Relaxed point defects in SnMgI4 (Imma)

Each is one defect in a periodic cell, named by the atoms that it adds and removes. Nearby atoms may have rearranged, and its site needn't be the most stable one. Unless it was free, the lattice is the bulk crystal's, which may come from another functional.

One Sn vacancy (I40Mg10Sn9), relaxed in r2SCAN:
59
Lattice="0 0 12.5377 -12.8505 4.5326 -18.8065 -4.2835 -13.5977 18.8065" pbc="T T T"
I -12.843 4.155 -15.771
I -10.786 2.215 -12.765
I -12.861 0.002 -9.233
Sn -12.847 0.133 -6.274
I -10.781 2.099 -6.227
I -6.512 2.273 -6.154
I -12.837 0.019 -3.323
I -8.588 0.238 -3.218
I -4.318 0.183 -3.162
Mg -10.715 2.32 -3.208
I -12.867 -4.82 -3.035
I -14.963 -6.925 -0.161
Sn -8.54 -0.001 -0.043
I -6.334 -2.317 0.179
I -10.826 -2.168 0.219
I -14.893 -2.125 0.25
I -4.257 -0.219 2.993
Mg -10.662 -2.187 3.122
Mg -6.403 -2.244 3.141
Mg -2.136 -2.215 3.118
I -8.552 -0.142 3.125
I -12.846 -4.133 3.173
I -8.612 -4.236 3.27
I -2.041 -2.275 6.047
I -6.535 -2.161 6.076
Sn -12.882 -9.101 6.214
I -10.727 -1.939 6.162
Sn -4.238 0 6.219
Sn -4.318 -4.571 6.308
I -15.053 -6.692 6.44
Sn -12.855 -4.626 6.418
I -10.65 -6.763 6.451
I -6.498 -6.774 6.502
I -12.832 -8.912 9.374
I -8.552 -8.832 9.364
Mg -6.402 -6.8 9.402
Mg -2.225 -6.754 9.373
I -8.595 -4.732 9.438
Mg -15.098 -6.954 9.529
Mg -10.707 -6.846 9.465
I -4.304 -4.685 9.487
I -10.818 -6.82 12.396
I -6.358 -6.743 12.417
I -2.085 -6.509 12.457
Sn -8.547 -9.102 12.574
Sn -8.595 -4.569 12.568
I -2.084 -2.464 12.616
I -12.867 -9.292 15.536
Mg -10.699 -11.326 15.607
Mg -6.326 -11.461 15.727
I -8.559 -9.314 15.69
I -4.265 -9.282 15.708
I -4.274 -4.307 15.661
I -6.454 -11.4 18.599
I -10.635 -11.271 18.593
Sn -4.272 -9.399 18.801
I -4.24 -8.78 22.136
I -6.324 -11.292 25.248
I -4.279 -13.421 28.093
